Relaxed structures: K2RuF6

In K2RuF6, every F atom was replaced by H or Cl. Each began in the structure of K2RuF6, and the atoms and the lattice relaxed within its symmetry.

K2RuF6 (P-3m1), spin-polarized, relaxed in r2SCAN (VASP):
{"group": "P-3m1", "cell": {"a": 5.731, "c": 4.584}, "sites": [["F", "6i", 0.1627, 0.3255, 0.7688], ["K", "2d", "1/3", "2/3", 0.2893], ["Ru", "1a", 0, 0, 0]]}

K2RuF6 (P-3m1), spin-polarized, relaxed in GAM (VASP):
{"group": "P-3m1", "cell": {"a": 5.845, "c": 4.736}, "sites": [["F", "6i", 0.1609, 0.3218, 0.7722], ["K", "2d", "1/3", "2/3", 0.2973], ["Ru", "1a", 0, 0, 0]]}

K2RuF6 (P-3m1), spin-polarized, relaxed in LDA (SIESTA):
{"group": "P-3m1", "cell": {"a": 5.566, "c": 4.4}, "sites": [["F", "6i", 0.1667, 0.3333, 0.7639], ["K", "2d", "1/3", "2/3", 0.2789], ["Ru", "1a", 0, 0, 0]]}

K2RuH6 (P-3m1), unstable to distortion according to a learned potential, relaxed in PBEsol (VASP):
{"group": "P-3m1", "cell": {"a": 5.94, "c": 3.414}, "sites": [["H", "6i", 0.1507, 0.3013, 0.8215], ["K", "2d", "1/3", "2/3", 0.325], ["Ru", "1a", 0, 0, 0]]}

K2RuCl6 (P-3m1), spin-polarized, relaxed in PBEsol (VASP):
{"group": "P-3m1", "cell": {"a": 6.72, "c": 5.804}, "sites": [["Cl", "6i", 0.163, 0.326, 0.7714], ["K", "2d", "1/3", "2/3", 0.2221], ["Ru", "1a", 0, 0, 0]]}

K2RuCl6 (P-3m1), spin-polarized, relaxed in GAM (VASP):
{"group": "P-3m1", "cell": {"a": 6.903, "c": 5.955}, "sites": [["Cl", "6i", 0.1618, 0.3237, 0.774], ["K", "2d", "1/3", "2/3", 0.2282], ["Ru", "1a", 0, 0, 0]]}

K2RuCl6 (P-3m1), spin-polarized, relaxed in LDA (SIESTA):
{"group": "P-3m1", "cell": {"a": 6.543, "c": 5.47}, "sites": [["Cl", "6i", 0.1669, 0.3338, 0.7585], ["K", "2d", "1/3", "2/3", 0.2329], ["Ru", "1a", 0, 0, 0]]}
